Relaxed structures: P-4m2 InGaAs2(100) [zincblende (110)] on P42/mnm RuIn3(101)

3 cells of InGaAs2(100) on 1 of RuIn3(101), with [011] along [010]; the film is strained by −0.4% and −3.2% in the plane and +1.6% along its normal. The learned potential PET-MAD placed the film on the substrate, for up to three pairs of terminations. DFT then relaxed up to 6 Å on each side of the interface, with the rest of the substrate held and the rest of the film rigid, and the same atoms of each slab alone.

The interface (36 As, 18 Ga, 78 In and 20 Ru atoms), relaxed in r2SCAN+rVV10:
152
Lattice="7.0078 0 0 0 10.1042 0 0 0 64" pbc="T T F"
In 3.627 2.985 7.246
In 6.034 0.995 7.478
In 4.432 6.129 7.556
Ru 2.442 4.935 8.847
Ru 1.068 0.02 8.913
In 1.055 2.72 9.084
In 2.286 7.779 9.061
In 6.978 5.747 9.25
In 3.545 0.642 9.412
In 5.998 8.731 9.834
In 4.604 3.759 10.083
Ru 4.612 6.532 10.32
Ru 5.908 1.491 10.361
In 1.095 0.244 11.529
In 2.352 5.332 11.488
In 0.009 3.194 12.04
In 3.521 8.262 11.988
In 4.592 1.061 12.569
In 5.92 6.113 12.569
Ru 1.091 4.87 13.762
Ru 2.413 9.923 13.762
In 2.416 2.571 14.137
In 1.088 7.623 14.137
In 0 0.575 14.548
In 3.504 5.627 14.548
In 5.92 3.632 14.958
In 4.592 8.684 14.958
Ru 4.595 1.332 15.334
Ru 5.917 6.384 15.334
In 2.416 0.089 16.526
In 1.088 5.141 16.526
In 3.504 3.005 17.072
In 0 8.057 17.072
In 5.92 0.869 17.618
In 4.592 5.921 17.618
Ru 2.413 4.679 18.81
Ru 1.091 9.731 18.81
In 1.088 2.379 19.186
In 2.416 7.431 19.186
In 3.504 0.383 19.596
In 0 5.435 19.596
In 4.592 3.44 20.007
In 5.92 8.492 20.007
Ru 5.917 1.14 20.382
Ru 4.595 6.192 20.382
In 2.416 4.95 21.575
In 1.088 10.002 21.575
In 0 2.814 22.121
In 3.504 7.866 22.121
In 4.592 0.678 22.666
In 5.92 5.73 22.666
Ru 1.091 4.487 23.859
Ru 2.413 9.539 23.859
In 2.416 2.187 24.234
In 1.088 7.239 24.234
In 0 0.192 24.645
In 3.504 5.244 24.645
In 5.92 3.248 25.055
In 4.592 8.3 25.055
Ru 4.595 0.948 25.431
Ru 5.917 6 25.431
In 1.072 4.763 26.617
In 2.428 9.828 26.616
In 0.039 7.677 27.132
In 3.497 2.638 27.162
In 5.925 0.501 27.703
In 4.631 5.533 27.735
Ru 2.39 4.324 28.866
Ru 1.113 9.357 28.885
In 1.055 2.033 29.331
In 2.457 7.071 29.294
In 3.502 10.046 29.706
In 0.011 5.048 29.77
In 5.938 8.079 29.96
In 4.377 3.028 30.139
Ru 5.873 0.684 30.458
Ru 4.636 5.869 30.488
In 1.063 9.718 31.546
In 2.454 4.965 31.613
In 6.388 2.43 32.215
As 4.853 6.823 32.845
In 5.093 9.559 32.852
In 0.425 6.265 33.161
In 2.777 2.724 33.393
As 2.614 0.102 33.552
As 0.408 3.735 34.084
Ga 3.923 6.16 35.236
As 6.149 0.157 35.337
As 1.61 7.048 35.41
As 3.98 3.668 35.501
Ga 1.448 9.48 35.599
Ga 6.133 2.575 35.767
In 0.363 6.107 37.513
As 4.876 6.811 37.489
In 5.028 9.397 37.539
As 2.571 0.138 37.621
In 2.687 2.728 37.562
As 0.241 3.501 37.697
As 6.241 0.24 39.674
Ga 6.17 2.699 39.672
As 3.905 3.608 39.674
Ga 3.834 6.067 39.672
As 1.569 6.976 39.674
Ga 1.498 9.435 39.672
As 2.545 0.115 41.769
In 2.666 2.706 41.771
As 0.209 3.482 41.769
In 0.33 6.074 41.771
As 4.881 6.851 41.769
In 5.002 9.442 41.771
As 6.241 0.24 43.867
Ga 6.17 2.699 43.866
As 3.905 3.608 43.867
Ga 3.834 6.067 43.866
As 1.569 6.976 43.867
Ga 1.498 9.435 43.866
As 2.545 0.115 45.962
In 2.666 2.706 45.964
As 0.209 3.482 45.962
In 0.33 6.074 45.964
As 4.881 6.851 45.962
In 5.002 9.442 45.964
As 6.241 0.24 48.061
Ga 6.17 2.699 48.059
As 3.905 3.608 48.061
Ga 3.834 6.067 48.059
As 1.569 6.976 48.061
Ga 1.498 9.435 48.059
As 2.545 0.115 50.156
In 2.666 2.706 50.158
As 0.209 3.482 50.156
In 0.33 6.074 50.158
As 4.881 6.851 50.156
In 5.002 9.442 50.158
Ga 6.146 2.696 52.215
Ga 3.81 6.063 52.215
Ga 1.474 9.432 52.215
As 6.206 0.231 52.292
As 3.87 3.599 52.292
As 1.534 6.967 52.292
As 2.557 0.12 54.279
As 0.221 3.488 54.279
As 4.893 6.856 54.279
In 2.694 2.722 54.499
In 0.358 6.09 54.499
In 5.03 9.458 54.499
Ga 5.835 2.48 55.985
Ga 3.499 5.848 55.985
Ga 1.163 9.216 55.985
As 6.117 0.174 56.78
As 3.781 3.542 56.78
As 1.445 6.91 56.78

The strained slab of P-4m2 InGaAs2(100) [zincblende (110)] alone (36 As, 18 Ga and 18 In atoms), relaxed in r2SCAN+rVV10:
72
Lattice="7.0078 0 0 0 10.1042 0 0 0 38.4" pbc="T T F"
As 0.014 3.338 7.404
As 4.687 6.706 7.404
As 2.351 10.074 7.404
In 2.345 2.463 8.022
In 0.009 5.831 8.023
In 4.681 9.199 8.023
Ga 6.197 2.725 9.642
Ga 3.862 6.093 9.642
Ga 1.526 9.461 9.641
As 6.25 0.257 9.701
As 3.914 3.625 9.701
As 1.579 6.993 9.701
As 2.538 0.096 11.787
In 2.677 2.694 11.812
As 0.203 3.464 11.787
In 0.341 6.063 11.812
As 4.875 6.832 11.788
In 5.013 9.431 11.812
As 6.247 0.253 13.896
Ga 6.176 2.712 13.894
As 3.911 3.621 13.896
Ga 3.84 6.08 13.894
As 1.575 6.989 13.896
Ga 1.504 9.448 13.894
As 2.551 0.127 15.991
In 2.672 2.719 15.993
As 0.215 3.495 15.991
In 0.336 6.087 15.993
As 4.886 6.864 15.991
In 5.008 9.455 15.993
As 6.247 0.253 18.089
Ga 6.176 2.712 18.088
As 3.911 3.621 18.089
Ga 3.84 6.08 18.088
As 1.575 6.989 18.089
Ga 1.504 9.448 18.088
As 2.551 0.127 20.184
In 2.672 2.719 20.186
As 0.215 3.495 20.184
In 0.336 6.087 20.186
As 4.886 6.864 20.184
In 5.008 9.455 20.186
As 6.247 0.253 22.283
Ga 6.176 2.712 22.281
As 3.911 3.621 22.283
Ga 3.84 6.08 22.281
As 1.575 6.989 22.283
Ga 1.504 9.448 22.281
As 2.551 0.127 24.378
In 2.672 2.719 24.38
As 0.215 3.495 24.378
In 0.336 6.087 24.38
As 4.886 6.864 24.378
In 5.008 9.455 24.38
Ga 6.152 2.708 26.437
Ga 3.816 6.076 26.437
Ga 1.48 9.444 26.437
As 6.212 0.244 26.514
As 3.876 3.612 26.514
As 1.54 6.98 26.514
As 2.562 0.133 28.501
As 0.227 3.501 28.501
As 4.899 6.869 28.501
In 2.7 2.735 28.721
In 0.364 6.103 28.721
In 5.035 9.471 28.721
Ga 5.841 2.493 30.207
Ga 3.505 5.861 30.207
Ga 1.169 9.229 30.207
As 6.123 0.187 31.002
As 3.787 3.555 31.002
As 1.451 6.923 31.002

The interface (36 As, 18 Ga, 78 In and 20 Ru atoms), relaxed in r2SCAN+rVV10:
152
Lattice="7.0078 0 0 0 10.1042 0 0 0 64" pbc="T T F"
In 3.627 2.985 7.346
In 6.034 0.995 7.578
In 4.432 6.129 7.656
Ru 2.442 4.935 8.947
Ru 1.068 0.02 9.013
In 1.055 2.72 9.183
In 2.286 7.779 9.161
In 6.978 5.747 9.35
In 3.545 0.642 9.511
In 5.998 8.731 9.933
In 4.604 3.759 10.182
Ru 4.612 6.532 10.419
Ru 5.908 1.491 10.461
In 1.095 0.244 11.629
In 2.352 5.332 11.588
In 0.009 3.194 12.14
In 3.521 8.262 12.087
In 4.592 1.061 12.669
In 5.92 6.113 12.669
Ru 1.091 4.87 13.862
Ru 2.413 9.923 13.862
In 2.416 2.571 14.237
In 1.088 7.623 14.237
In 0 0.575 14.648
In 3.504 5.627 14.648
In 5.92 3.632 15.058
In 4.592 8.684 15.058
Ru 4.595 1.332 15.434
Ru 5.917 6.384 15.434
In 2.416 0.089 16.626
In 1.088 5.141 16.626
In 3.504 3.005 17.172
In 0 8.057 17.172
In 5.92 0.869 17.718
In 4.592 5.921 17.718
Ru 2.413 4.679 18.91
Ru 1.091 9.731 18.91
In 1.088 2.379 19.286
In 2.416 7.431 19.286
In 3.504 0.383 19.696
In 0 5.435 19.696
In 4.592 3.44 20.107
In 5.92 8.492 20.107
Ru 5.917 1.14 20.482
Ru 4.595 6.192 20.482
In 2.416 4.95 21.675
In 1.088 10.002 21.675
In 0 2.814 22.22
In 3.504 7.866 22.22
In 4.592 0.678 22.766
In 5.92 5.73 22.766
Ru 1.091 4.487 23.959
Ru 2.413 9.539 23.959
In 2.416 2.187 24.334
In 1.088 7.239 24.334
In 0 0.192 24.744
In 3.504 5.244 24.744
In 5.92 3.248 25.155
In 4.592 8.3 25.155
Ru 4.595 0.948 25.53
Ru 5.917 6 25.53
In 1.065 4.772 26.744
In 2.418 9.823 26.727
In 3.466 2.649 27.243
In 0.029 7.679 27.249
In 5.912 0.52 27.812
In 4.622 5.532 27.797
Ru 2.388 4.325 29.003
Ru 1.066 9.384 29
In 2.489 7.125 29.413
In 1.055 2.06 29.464
In 3.489 10.077 29.811
In 0.043 5.005 29.963
In 5.909 8.074 30.094
In 4.45 3.029 30.163
Ru 4.665 5.844 30.452
Ru 5.894 0.658 30.567
In 1.132 9.74 31.691
In 2.613 4.982 31.774
In 6.224 2.465 32.382
Ga 5.27 6.585 32.739
As 5.288 9.564 32.926
As 2.971 2.759 33.401
As 0.739 6.076 33.357
Ga 2.975 0.244 33.501
Ga 0.785 3.735 34.051
In 6.454 0.152 35.291
As 4.513 6.35 35.305
In 4.206 3.775 35.513
In 2.013 7.014 35.468
As 1.972 9.618 35.605
As 6.572 2.745 35.859
Ga 3.072 0.283 37.646
As 3.014 2.749 37.604
As 0.702 6.12 37.572
Ga 5.406 6.995 37.561
As 5.339 9.458 37.551
Ga 0.784 3.682 37.743
In 6.568 0.272 39.716
As 6.689 2.864 39.714
In 4.232 3.64 39.716
As 4.354 6.232 39.714
In 1.896 7.008 39.716
As 2.018 9.6 39.714
Ga 3.064 0.279 41.81
As 2.993 2.738 41.812
Ga 0.729 3.647 41.81
As 0.657 6.106 41.812
Ga 5.401 7.015 41.81
As 5.329 9.475 41.812
In 6.568 0.272 43.909
As 6.689 2.864 43.907
In 4.232 3.64 43.909
As 4.354 6.232 43.907
In 1.896 7.008 43.909
As 2.018 9.6 43.907
Ga 3.064 0.279 46.004
As 2.993 2.738 46.005
Ga 0.729 3.647 46.004
As 0.657 6.106 46.005
Ga 5.401 7.015 46.004
As 5.329 9.475 46.005
In 6.568 0.272 48.102
As 6.689 2.864 48.101
In 4.232 3.64 48.102
As 4.354 6.232 48.101
In 1.896 7.008 48.102
As 2.018 9.6 48.101
Ga 3.064 0.279 50.197
As 2.993 2.738 50.199
Ga 0.729 3.647 50.197
As 0.657 6.106 50.199
Ga 5.401 7.015 50.197
As 5.329 9.475 50.199
In 6.566 0.297 52.277
As 6.7 2.894 52.304
In 4.23 3.665 52.277
As 4.364 6.262 52.304
In 1.895 7.033 52.277
As 2.028 9.63 52.304
As 2.996 2.732 54.391
As 0.66 6.1 54.391
As 5.332 9.468 54.391
Ga 3.057 0.266 54.452
Ga 0.721 3.634 54.452
Ga 5.393 7.003 54.452
In 6.908 0.53 56.059
In 4.572 3.898 56.059
In 2.236 7.266 56.059
As 6.897 3.021 56.697
As 4.561 6.389 56.697
As 2.225 9.757 56.697

The strained slab of P-4m2 InGaAs2(100) [zincblende (110)] alone (36 As, 18 Ga and 18 In atoms), relaxed in r2SCAN+rVV10:
72
Lattice="7.0078 0 0 0 10.1042 0 0 0 38.4" pbc="T T F"
As 3.114 2.824 7.402
As 0.779 6.193 7.401
As 5.451 9.56 7.401
Ga 3.397 0.52 8.196
Ga 1.061 3.888 8.196
Ga 5.733 7.256 8.196
In 6.535 0.278 9.678
In 4.199 3.646 9.679
In 1.863 7.014 9.678
As 6.669 2.876 9.901
As 4.333 6.244 9.901
As 1.998 9.612 9.901
As 3.025 2.768 11.879
As 0.689 6.136 11.879
As 5.361 9.504 11.879
Ga 3.083 0.304 11.966
Ga 0.747 3.672 11.966
Ga 5.419 7.04 11.966
In 6.561 0.298 14.022
As 6.682 2.89 14.02
In 4.225 3.666 14.022
As 4.346 6.258 14.02
In 1.889 7.034 14.022
As 2.01 9.626 14.02
Ga 3.058 0.305 16.116
As 2.986 2.765 16.118
Ga 0.722 3.673 16.116
As 0.65 6.133 16.118
Ga 5.394 7.041 16.116
As 5.322 9.501 16.118
In 6.561 0.298 18.215
As 6.682 2.89 18.213
In 4.225 3.666 18.215
As 4.346 6.258 18.213
In 1.889 7.034 18.215
As 2.01 9.626 18.213
Ga 3.058 0.305 20.31
As 2.986 2.765 20.311
Ga 0.722 3.673 20.31
As 0.65 6.133 20.311
Ga 5.394 7.041 20.31
As 5.322 9.501 20.311
In 6.561 0.298 22.408
As 6.682 2.89 22.406
In 4.225 3.666 22.408
As 4.346 6.258 22.406
In 1.889 7.034 22.408
As 2.01 9.626 22.406
Ga 3.058 0.305 24.503
As 2.986 2.765 24.505
Ga 0.722 3.673 24.503
As 0.65 6.133 24.505
Ga 5.394 7.041 24.503
As 5.322 9.501 24.505
In 6.559 0.323 26.583
As 6.693 2.921 26.61
In 4.223 3.691 26.583
As 4.357 6.288 26.61
In 1.887 7.059 26.583
As 2.021 9.657 26.61
As 2.989 2.758 28.697
As 0.653 6.126 28.697
As 5.325 9.494 28.697
Ga 3.05 0.293 28.757
Ga 0.714 3.661 28.757
Ga 5.386 7.029 28.757
In 6.901 0.557 30.364
In 4.565 3.925 30.364
In 2.229 7.293 30.364
As 6.89 3.047 31.002
As 4.554 6.415 31.002
As 2.218 9.783 31.002

The interface (36 As, 18 Ga, 78 In and 20 Ru atoms), relaxed in r2SCAN+rVV10:
152
Lattice="7.0078 0 0 0 10.1042 0 0 0 64" pbc="T T F"
In 3.357 6.282 7.205
In 4.979 9.198 7.407
In 5.728 3.962 7.583
Ru 4.493 1.638 7.925
Ru 5.852 6.692 7.897
In 1.038 5.576 8.941
In 2.539 0.407 9.045
In 3.231 3.423 9.317
In 0.18 8.453 9.354
In 5.95 1.221 9.968
In 4.596 6.292 10.094
Ru 2.381 5.044 11.242
Ru 1.103 10.091 11.217
In 1.066 2.76 11.588
In 2.394 7.805 11.605
In 3.517 0.776 12.017
In 6.991 5.804 12.014
In 4.562 3.777 12.359
In 5.931 8.844 12.38
Ru 5.917 1.524 12.781
Ru 4.595 6.576 12.781
In 1.088 0.281 13.974
In 2.416 5.333 13.974
In 0 3.197 14.519
In 3.504 8.249 14.519
In 4.592 1.061 15.065
In 5.92 6.113 15.065
Ru 1.091 4.87 16.258
Ru 2.413 9.923 16.258
In 2.416 2.571 16.633
In 1.088 7.623 16.633
In 0 0.575 17.044
In 3.504 5.627 17.044
In 5.92 3.632 17.454
In 4.592 8.684 17.454
Ru 4.595 1.332 17.83
Ru 5.917 6.384 17.83
In 2.416 0.089 19.022
In 1.088 5.141 19.022
In 3.504 3.005 19.568
In 0 8.057 19.568
In 5.92 0.869 20.113
In 4.592 5.921 20.113
Ru 2.413 4.679 21.306
Ru 1.091 9.731 21.306
In 1.088 2.379 21.682
In 2.416 7.431 21.682
In 3.504 0.383 22.092
In 0 5.435 22.092
In 4.592 3.44 22.503
In 5.92 8.492 22.503
Ru 5.917 1.14 22.878
Ru 4.595 6.192 22.878
In 2.416 4.95 24.071
In 1.088 10.002 24.071
In 0 2.814 24.616
In 3.504 7.866 24.616
In 4.592 0.678 25.162
In 5.92 5.73 25.162
Ru 1.091 4.487 26.354
Ru 2.413 9.539 26.354
In 2.424 2.199 26.795
In 1.086 7.25 26.784
In 0 0.193 27.042
In 3.51 5.252 27.063
In 5.923 3.241 27.537
In 4.592 8.292 27.529
Ru 4.594 0.939 27.929
Ru 5.924 6.005 27.94
In 1.129 4.717 29.082
In 2.409 9.775 29.128
In 3.691 2.508 29.838
In 6.87 7.587 29.826
In 5.995 0.366 30.033
In 4.575 5.397 30.085
Ru 2.521 4.346 31.304
Ru 1.004 9.397 31.365
In 1.281 1.939 31.631
In 2.35 7.05 31.687
In 0.12 4.859 32.186
In 3.23 9.889 32.8
As 6.018 0.712 32.886
In 4.445 4.626 33.232
In 6.84 8.172 33.401
As 4.389 7.28 33.645
As 2.172 3.303 33.8
As 5.649 3.659 35.426
As 3.284 0.277 35.45
Ga 5.543 1.2 35.496
Ga 0.926 4.559 35.502
As 1.047 7.041 35.469
Ga 3.326 7.958 35.731
As 6.644 0.417 37.57
In 2.091 1.225 37.587
As 1.943 3.811 37.619
In 4.431 4.497 37.575
In 6.803 7.922 37.579
As 4.366 7.087 37.717
As 3.328 0.279 39.704
Ga 5.593 1.188 39.702
As 5.664 3.647 39.704
Ga 0.921 4.556 39.702
As 0.992 7.015 39.704
Ga 3.257 7.924 39.702
As 6.64 0.404 41.799
In 2.09 1.181 41.801
As 1.968 3.772 41.799
In 4.425 4.549 41.801
As 4.304 7.14 41.799
In 6.761 7.917 41.801
As 3.328 0.279 43.897
Ga 5.593 1.188 43.896
As 5.664 3.647 43.897
Ga 0.921 4.556 43.896
As 0.992 7.015 43.897
Ga 3.257 7.924 43.896
As 6.64 0.404 45.992
In 2.09 1.181 45.994
As 1.968 3.772 45.992
In 4.425 4.549 45.994
As 4.304 7.14 45.992
In 6.761 7.917 45.994
As 3.328 0.279 48.091
Ga 5.593 1.188 48.089
As 5.664 3.647 48.091
Ga 0.921 4.556 48.089
As 0.992 7.015 48.091
Ga 3.257 7.924 48.089
As 6.64 0.404 50.186
In 2.09 1.181 50.188
As 1.968 3.772 50.186
In 4.425 4.549 50.188
As 4.304 7.14 50.186
In 6.761 7.917 50.188
Ga 5.569 1.191 52.245
Ga 0.897 4.559 52.245
Ga 3.233 7.927 52.245
As 3.293 0.287 52.322
As 5.629 3.655 52.322
As 0.957 7.024 52.322
As 6.652 0.398 54.309
As 1.98 3.766 54.309
As 4.316 7.134 54.309
In 2.117 1.164 54.529
In 4.453 4.532 54.529
In 6.789 7.9 54.529
Ga 5.258 1.407 56.015
Ga 0.586 4.775 56.015
Ga 2.922 8.143 56.015
As 3.204 0.344 56.81
As 5.54 3.712 56.81
As 0.868 7.08 56.81
